Relaxed structures: P4/mmm SrNb4O6(001) on P63/mmc BaAgP(10-10)

5 cells of SrNb4O6(001) on 2 of BaAgP(10-10), with [2-10] along [0001]; the film is strained by −3.6% and −4.8% in the plane and +2.5% along its normal. The learned potential PET-MAD placed the film on the substrate, for up to three pairs of terminations. DFT then relaxed up to 6 Å on each side of the interface, with the rest of the substrate held and the rest of the film rigid, and the same atoms of each slab alone.

The interface (24 Ag, 24 Ba, 40 Nb, 60 O, 24 P and 10 Sr atoms), relaxed in r2SCAN+rVV10:
182
Lattice="0 8.8647 0 -8.9675 0 0 0 0 53.76" pbc="T T F"
Ag -6.724 6.646 6.523
Ag -2.241 6.646 6.523
P -8.966 6.645 7.488
P -4.482 6.645 7.488
Ba -6.721 0.033 8.803
Ba -2.237 0.033 8.803
Ba -6.726 4.402 8.805
Ba -2.243 4.402 8.805
P -4.483 2.22 10.029
P 0 2.22 10.029
Ag -4.485 6.648 10.062
Ag -0.002 6.648 10.062
P -6.727 6.653 11.332
P -2.243 6.653 11.332
Ag -6.721 2.215 11.38
Ag -2.237 2.215 11.38
Ba -4.484 0 12.658
Ba 0 0 12.658
Ba -4.484 4.432 12.658
Ba 0 4.432 12.658
P -6.726 2.216 13.952
P -2.242 2.216 13.952
Ag -6.726 6.649 13.952
Ag -2.242 6.649 13.952
Ag -4.484 2.216 15.247
Ag 0 2.216 15.247
P -4.484 6.649 15.247
P 0 6.649 15.247
Ba -6.726 0 16.541
Ba -2.242 0 16.541
Ba -6.726 4.432 16.541
Ba -2.242 4.432 16.541
P -4.484 2.216 17.835
P 0 2.216 17.835
Ag -4.484 6.649 17.835
Ag 0 6.649 17.835
Ag -6.726 2.216 19.13
Ag -2.242 2.216 19.13
P -6.726 6.649 19.13
P -2.242 6.649 19.13
Ba -4.484 0 20.424
Ba 0 0 20.424
Ba -4.484 4.432 20.424
Ba 0 4.432 20.424
P -6.726 2.216 21.719
P -2.242 2.216 21.719
Ag -6.726 6.649 21.719
Ag -2.242 6.649 21.719
Ag -4.484 2.216 23.013
Ag 0 2.216 23.013
P -4.484 6.649 23.013
P 0 6.649 23.013
Ba -6.726 0 24.307
Ba -2.242 0 24.307
Ba -6.726 4.432 24.307
Ba -2.242 4.432 24.307
Ag 0 6.62 25.568
Ag -4.487 6.673 25.569
P -4.487 2.201 25.659
P -0.003 2.229 25.659
Ag -6.73 2.213 26.936
Ag -2.246 2.213 26.929
P -6.728 6.646 26.873
P -2.244 6.645 26.874
Ba -4.495 4.578 28.108
Ba -8.963 8.71 28.108
Ba -0.032 4.495 28.254
Ba -4.462 8.794 28.256
P -6.737 2.201 29.538
P -2.255 2.213 29.513
Ag -0.009 1.991 30.467
Ag -4.501 2.43 30.473
Sr -6.07 0.318 32.609
O -8.638 0.981 32.64
O -4.89 3.404 32.641
Sr -7.438 4.056 32.61
Sr -3.992 5.784 32.644
Sr -0.532 7.446 32.643
Sr -2.257 2.169 32.711
O -1.565 5.061 32.696
O -6.766 6.607 32.667
O -2.948 8.182 32.696
O -4.103 1.278 34.346
O -6.753 2.183 34.371
O -0.433 3.092 34.361
Nb -8.555 1.309 34.576
Nb -4.95 3.059 34.572
Nb -1.368 4.844 34.597
O -8.555 5.75 34.598
Nb -6.752 6.616 34.618
O -4.951 7.482 34.568
Nb -3.17 8.389 34.594
O -3.138 3.903 34.733
O -5.87 4.837 34.72
O -7.638 8.396 34.703
O -1.402 0.468 34.752
O -2.27 6.617 34.878
O -5.002 2.946 36.547
O -8.496 1.418 36.55
O -1.265 4.734 36.591
O -6.749 6.625 36.605
O -3.29 8.494 36.587
Sr -5.862 0.395 36.734
Sr -2.271 2.185 36.74
Sr -7.647 3.974 36.729
Sr -4.064 5.74 36.679
Sr -0.475 7.491 36.676
O -1.375 0.414 38.575
O -4.062 1.298 38.574
O -6.755 2.187 38.575
O -0.475 3.071 38.574
O -3.168 3.96 38.575
O -5.856 4.844 38.574
O -8.549 5.733 38.575
O -2.269 6.617 38.574
O -4.962 7.506 38.575
O -7.649 8.39 38.574
Nb -8.547 1.298 38.731
Nb -4.96 3.071 38.731
Nb -1.373 4.844 38.731
Nb -6.754 6.617 38.731
Nb -3.167 8.389 38.731
Nb -1.373 0.414 40.738
Nb -4.064 1.296 40.74
Nb -6.754 2.187 40.738
Nb -0.477 3.069 40.74
Nb -3.167 3.96 40.738
Nb -5.857 4.842 40.74
Nb -8.547 5.733 40.738
Nb -2.27 6.615 40.74
Nb -4.96 7.506 40.738
Nb -7.651 8.388 40.74
O -5.859 0.412 40.835
O -2.272 2.185 40.835
O -7.653 3.958 40.835
O -4.066 5.731 40.835
O -0.479 7.504 40.835
O -1.373 0.412 42.91
Nb -8.548 1.298 42.91
O -4.063 1.299 42.91
O -6.754 2.185 42.91
Nb -4.961 3.071 42.91
O -0.476 3.072 42.91
O -3.167 3.958 42.91
O -5.856 4.845 42.91
Nb -1.374 4.844 42.91
O -8.547 5.731 42.91
Nb -6.754 6.617 42.91
O -2.269 6.618 42.91
O -4.96 7.504 42.91
O -7.65 8.391 42.91
Nb -3.167 8.39 42.91
O -5.856 0.41 44.887
O -2.269 2.183 44.887
O -7.65 3.956 44.887
O -4.063 5.729 44.887
O -0.476 7.502 44.887
Nb -1.372 0.412 45.157
Nb -4.06 1.292 45.152
Nb -6.753 2.184 45.157
Nb -0.473 3.065 45.152
Nb -3.166 3.957 45.157
Nb -5.853 4.838 45.152
Nb -8.546 5.73 45.157
Nb -2.267 6.611 45.152
Nb -4.959 7.503 45.157
Nb -7.647 8.384 45.152
Nb -8.545 1.303 47.117
Nb -4.958 3.076 47.117
Nb -1.371 4.849 47.117
Nb -6.752 6.622 47.117
Nb -3.165 8.395 47.117
O -1.373 0.414 47.233
O -4.063 1.301 47.243
O -6.754 2.187 47.233
O -0.476 3.074 47.243
O -3.167 3.96 47.233
O -5.856 4.847 47.243
O -8.547 5.732 47.233
O -2.269 6.62 47.243
O -4.96 7.505 47.233
O -7.65 8.393 47.243

The strained slab of P4/mmm SrNb4O6(001) alone (40 Nb, 60 O and 10 Sr atoms), relaxed in r2SCAN+rVV10:
110
Lattice="0 8.8647 0 -8.9675 0 0 0 0 28" pbc="T T F"
O -8.559 1.123 6.704
O -4.979 3.252 6.704
O -1.495 4.958 6.728
O -6.756 6.6 6.728
O -3.033 8.242 6.726
Sr -4.025 5.719 6.845
Sr -0.517 7.497 6.847
Sr -5.954 0.342 6.855
Sr -2.256 2.177 6.852
Sr -7.559 4.012 6.855
O -4.078 1.282 8.502
O -0.462 3.072 8.53
O -6.755 2.174 8.595
O -1.388 0.427 8.729
Nb -8.552 1.294 8.669
Nb -4.957 3.059 8.664
O -3.156 3.927 8.722
Nb -1.373 4.838 8.69
O -8.55 5.724 8.67
Nb -6.755 6.608 8.71
O -4.961 7.494 8.661
O -7.653 8.379 8.738
Nb -3.17 8.381 8.685
O -5.859 4.838 8.759
O -2.272 6.608 8.838
O -8.541 1.351 10.657
O -4.963 2.99 10.653
O -1.321 4.764 10.674
O -6.757 6.615 10.688
O -3.23 8.454 10.67
Sr -4.065 5.722 10.841
Sr -0.478 7.496 10.841
Sr -5.862 0.403 10.872
Sr -2.272 2.177 10.871
Sr -7.649 3.95 10.868
O -1.377 0.406 12.669
O -4.064 1.29 12.669
O -6.757 2.179 12.669
O -0.477 3.063 12.669
O -3.17 3.952 12.669
O -5.858 4.836 12.669
O -8.55 5.724 12.669
O -2.271 6.609 12.669
O -4.963 7.497 12.669
O -7.651 8.381 12.669
Nb -8.549 1.289 12.825
Nb -4.962 3.062 12.825
Nb -1.375 4.835 12.825
Nb -6.756 6.608 12.825
Nb -3.169 8.381 12.825
Nb -1.375 0.406 14.832
Nb -4.066 1.288 14.834
Nb -6.756 2.179 14.832
Nb -0.478 3.06 14.834
Nb -3.169 3.952 14.832
Nb -5.859 4.833 14.834
Nb -8.549 5.725 14.832
Nb -2.272 6.606 14.834
Nb -4.962 7.498 14.832
Nb -7.652 8.379 14.834
O -5.861 0.404 14.93
O -2.274 2.177 14.93
O -7.654 3.95 14.93
O -4.067 5.723 14.93
O -0.48 7.496 14.93
O -1.375 0.404 17.005
Nb -8.549 1.29 17.005
O -4.065 1.29 17.005
O -6.755 2.177 17.005
Nb -4.962 3.063 17.005
O -0.478 3.063 17.005
O -3.168 3.95 17.005
O -5.858 4.836 17.005
Nb -1.375 4.835 17.005
O -8.549 5.723 17.005
Nb -6.756 6.608 17.005
O -2.271 6.609 17.005
O -4.962 7.496 17.005
O -7.652 8.382 17.005
Nb -3.169 8.381 17.005
O -5.858 0.402 18.982
O -2.271 2.175 18.982
O -7.652 3.948 18.982
O -4.064 5.721 18.982
O -0.477 7.494 18.982
Nb -4.062 1.284 19.247
Nb -0.475 3.057 19.247
Nb -5.855 4.83 19.247
Nb -2.268 6.603 19.247
Nb -7.649 8.376 19.247
Nb -1.374 0.403 19.252
Nb -6.755 2.176 19.252
Nb -3.168 3.949 19.252
Nb -8.548 5.722 19.252
Nb -4.961 7.495 19.252
Nb -8.547 1.295 21.212
Nb -4.96 3.067 21.212
Nb -1.373 4.84 21.212
Nb -6.754 6.613 21.212
Nb -3.167 8.386 21.212
O -1.375 0.405 21.328
O -4.064 1.293 21.337
O -6.755 2.178 21.328
O -0.477 3.066 21.337
O -3.168 3.951 21.328
O -5.858 4.839 21.337
O -8.549 5.724 21.328
O -2.271 6.612 21.337
O -4.962 7.497 21.328
O -7.652 8.385 21.337

The interface (24 Ag, 24 Ba, 40 Nb, 60 O, 24 P and 10 Sr atoms), relaxed in r2SCAN+rVV10:
182
Lattice="0 8.8647 0 -8.9675 0 0 0 0 53.76" pbc="T T F"
Ag -6.724 6.646 6.6
Ag -2.241 6.646 6.6
P -8.966 6.645 7.565
P -4.482 6.645 7.565
Ba -6.721 0.033 8.88
Ba -2.237 0.033 8.88
Ba -6.726 4.402 8.882
Ba -2.243 4.402 8.882
P -4.483 2.22 10.106
P 0 2.22 10.106
Ag -4.485 6.648 10.14
Ag -0.002 6.648 10.14
P -6.727 6.653 11.409
P -2.243 6.653 11.409
Ag -6.721 2.215 11.457
Ag -2.237 2.215 11.457
Ba -4.484 0 12.735
Ba 0 0 12.735
Ba -4.484 4.432 12.735
Ba 0 4.432 12.735
P -6.726 2.216 14.03
P -2.242 2.216 14.03
Ag -6.726 6.649 14.03
Ag -2.242 6.649 14.03
Ag -4.484 2.216 15.324
Ag 0 2.216 15.324
P -4.484 6.649 15.324
P 0 6.649 15.324
Ba -6.726 0 16.618
Ba -2.242 0 16.618
Ba -6.726 4.432 16.618
Ba -2.242 4.432 16.618
P -4.484 2.216 17.913
P 0 2.216 17.913
Ag -4.484 6.649 17.913
Ag 0 6.649 17.913
Ag -6.726 2.216 19.207
Ag -2.242 2.216 19.207
P -6.726 6.649 19.207
P -2.242 6.649 19.207
Ba -4.484 0 20.501
Ba 0 0 20.501
Ba -4.484 4.432 20.501
Ba 0 4.432 20.501
P -6.726 2.216 21.796
P -2.242 2.216 21.796
Ag -6.726 6.649 21.796
Ag -2.242 6.649 21.796
Ag -4.484 2.216 23.09
Ag 0 2.216 23.09
P -4.484 6.649 23.09
P 0 6.649 23.09
Ba -6.726 0 24.384
Ba -2.242 0 24.384
Ba -6.726 4.432 24.384
Ba -2.242 4.432 24.384
Ag -0.001 6.662 25.646
P -8.965 2.212 25.713
P -4.485 2.223 25.715
Ag -4.482 6.645 25.663
Ag -6.733 2.239 26.964
Ag -2.233 2.185 26.951
P -6.72 6.652 26.97
P -2.245 6.652 26.974
Ba -8.966 4.568 28.225
Ba -4.479 4.494 28.29
Ba -8.957 8.74 28.291
Ba -4.491 8.797 28.26
P -2.268 2.074 29.484
P -6.705 2.351 29.529
Ag -0.029 2.284 30.31
Ag -4.458 2.173 30.573
O -3.438 0.181 32.51
Nb -6.979 2.818 32.526
O -5.179 3.7 32.534
O -7.902 4.59 32.487
O -1.608 5.479 32.499
Nb -8.789 6.374 32.543
O -4.305 6.366 32.47
O -7 7.255 32.501
O -0.72 8.15 32.468
O -6.101 1.038 32.564
Nb -1.65 1.053 32.553
O -8.79 1.924 32.603
O -2.499 2.839 32.605
Nb -3.389 4.612 32.572
Nb -5.215 8.122 32.559
Nb -3.41 0.164 34.588
Nb -6.105 1.05 34.629
Nb -8.789 1.938 34.637
Nb -5.204 3.707 34.602
Nb -7.889 4.594 34.581
Nb -1.611 5.486 34.583
Nb -4.306 6.368 34.591
Nb -7.001 7.253 34.584
Nb -0.723 8.143 34.574
Nb -2.509 2.822 34.654
O -7.899 0.155 34.85
O -4.309 1.934 34.847
O -6.098 5.484 34.842
O -2.514 7.256 34.842
O -0.713 3.719 34.852
O -3.412 0.161 36.829
Nb -1.617 1.043 36.839
O -6.102 1.05 36.842
O -8.79 1.936 36.847
Nb -6.995 2.827 36.836
O -5.201 3.711 36.833
O -7.89 4.598 36.825
Nb -3.408 4.601 36.843
O -1.616 5.485 36.827
Nb -8.789 6.368 36.837
O -4.306 6.37 36.821
O -6.997 7.253 36.827
Nb -5.205 8.14 36.845
O -0.721 8.139 36.82
O -2.512 2.823 36.851
O -7.895 0.165 38.898
O -4.308 1.938 38.898
O -0.721 3.711 38.898
O -6.101 5.484 38.898
O -2.514 7.257 38.898
Nb -3.41 0.166 38.997
Nb -6.099 1.048 38.995
Nb -8.79 1.939 38.997
Nb -2.512 2.821 38.995
Nb -5.203 3.712 38.997
Nb -7.893 4.594 38.995
Nb -1.616 5.485 38.997
Nb -4.306 6.367 38.995
Nb -6.997 7.258 38.997
Nb -0.719 8.14 38.995
Nb -1.616 1.051 41.006
Nb -6.996 2.824 41.006
Nb -3.409 4.597 41.006
Nb -8.79 6.37 41.006
Nb -5.203 8.143 41.006
O -3.41 0.166 41.159
O -6.102 1.05 41.159
O -8.79 1.939 41.159
O -2.515 2.822 41.159
O -5.203 3.712 41.159
O -7.895 4.595 41.159
O -1.616 5.485 41.159
O -4.308 6.368 41.159
O -6.997 7.258 41.159
O -0.721 8.141 41.159
Sr -7.889 0.168 42.975
Sr -4.302 1.94 42.975
Sr -0.715 3.713 42.975
Sr -6.096 5.486 42.975
Sr -2.509 7.259 42.975
O -1.623 1.047 43.162
O -7.003 2.82 43.162
O -3.416 4.593 43.162
O -8.797 6.365 43.162
O -5.21 8.139 43.162
Nb -1.617 1.054 45.144
Nb -6.997 2.827 45.144
Nb -3.41 4.6 45.144
Nb -8.791 6.373 45.144
Nb -5.204 8.146 45.144
O -3.413 0.168 45.159
O -6.102 1.053 45.157
O -8.793 1.941 45.159
O -2.515 2.826 45.157
O -5.206 3.714 45.159
O -7.896 4.599 45.157
O -1.619 5.487 45.159
O -4.309 6.372 45.157
O -7 7.26 45.159
O -0.722 8.145 45.157
Sr -7.891 0.175 46.925
Sr -4.303 1.948 46.925
Sr -0.717 3.721 46.925
Sr -6.097 5.494 46.925
Sr -2.51 7.267 46.925
O -1.623 1.037 47.152
O -7.004 2.81 47.152
O -3.417 4.583 47.152
O -8.797 6.356 47.152
O -5.21 8.129 47.152

The strained slab of P4/mmm SrNb4O6(001) alone (40 Nb, 60 O and 10 Sr atoms), relaxed in r2SCAN+rVV10:
110
Lattice="0 8.8647 0 -8.9675 0 0 0 0 28" pbc="T T F"
O -3.404 0.165 6.693
O -6.094 1.05 6.691
O -8.785 1.938 6.693
O -2.507 2.824 6.691
O -5.198 3.711 6.693
O -7.888 4.596 6.691
O -1.611 5.484 6.693
O -4.301 6.369 6.691
O -6.991 7.256 6.693
O -0.714 8.142 6.691
Nb -1.61 1.05 6.769
Nb -6.991 2.823 6.769
Nb -3.404 4.596 6.769
Nb -8.784 6.369 6.769
Nb -5.197 8.142 6.769
Nb -3.404 0.164 8.758
Nb -6.094 1.05 8.778
Nb -8.784 1.937 8.758
Nb -2.507 2.823 8.778
Nb -5.197 3.71 8.758
Nb -7.888 4.596 8.778
Nb -1.611 5.483 8.758
Nb -4.301 6.369 8.778
Nb -6.991 7.256 8.758
Nb -0.714 8.142 8.778
O -7.888 0.164 9.028
O -4.301 1.937 9.028
O -0.714 3.71 9.028
O -6.094 5.483 9.028
O -2.507 7.256 9.028
O -3.405 0.165 11.005
O -6.095 1.051 11.005
Nb -1.611 1.051 11.021
O -8.786 1.938 11.005
Nb -6.992 2.824 11.021
O -2.508 2.824 11.005
O -5.199 3.711 11.005
O -7.889 4.597 11.005
Nb -3.405 4.597 11.021
O -1.612 5.484 11.005
Nb -8.785 6.37 11.021
O -4.302 6.37 11.005
O -6.992 7.257 11.005
Nb -5.198 8.143 11.021
O -0.715 8.143 11.005
O -7.889 0.165 13.076
O -4.302 1.938 13.076
O -0.715 3.711 13.076
O -6.096 5.484 13.076
O -2.509 7.257 13.076
Nb -3.405 0.167 13.174
Nb -6.094 1.049 13.172
Nb -8.785 1.94 13.174
Nb -2.507 2.822 13.172
Nb -5.198 3.713 13.174
Nb -7.887 4.594 13.172
Nb -1.611 5.486 13.174
Nb -4.301 6.367 13.172
Nb -6.992 7.258 13.174
Nb -0.714 8.14 13.172
Nb -1.611 1.051 15.183
Nb -6.991 2.824 15.183
Nb -3.404 4.597 15.183
Nb -8.784 6.37 15.183
Nb -5.197 8.143 15.183
O -3.404 0.166 15.336
O -6.096 1.05 15.336
O -8.785 1.939 15.336
O -2.509 2.823 15.336
O -5.198 3.712 15.336
O -7.89 4.596 15.336
O -1.611 5.485 15.336
O -4.303 6.369 15.336
O -6.991 7.258 15.336
O -0.716 8.142 15.336
Sr -7.884 0.168 17.152
Sr -4.297 1.941 17.152
Sr -0.71 3.714 17.152
Sr -6.09 5.487 17.152
Sr -2.503 7.26 17.152
O -1.617 1.047 17.339
O -6.998 2.82 17.339
O -3.411 4.593 17.339
O -8.791 6.366 17.339
O -5.204 8.139 17.339
O -3.408 0.168 19.337
O -6.097 1.053 19.335
Nb -1.611 1.055 19.321
O -8.788 1.941 19.337
Nb -6.992 2.828 19.321
O -2.51 2.826 19.335
O -5.201 3.714 19.337
O -7.891 4.599 19.335
Nb -3.405 4.601 19.321
O -1.614 5.487 19.337
Nb -8.786 6.374 19.321
O -4.304 6.372 19.335
O -6.995 7.26 19.337
Nb -5.199 8.146 19.321
O -0.717 8.145 19.335
Sr -7.885 0.175 21.102
Sr -4.298 1.948 21.102
Sr -0.711 3.721 21.102
Sr -6.092 5.494 21.102
Sr -2.505 7.267 21.102
O -1.618 1.038 21.329
O -6.999 2.811 21.329
O -3.412 4.584 21.329
O -8.792 6.357 21.329
O -5.205 8.13 21.329
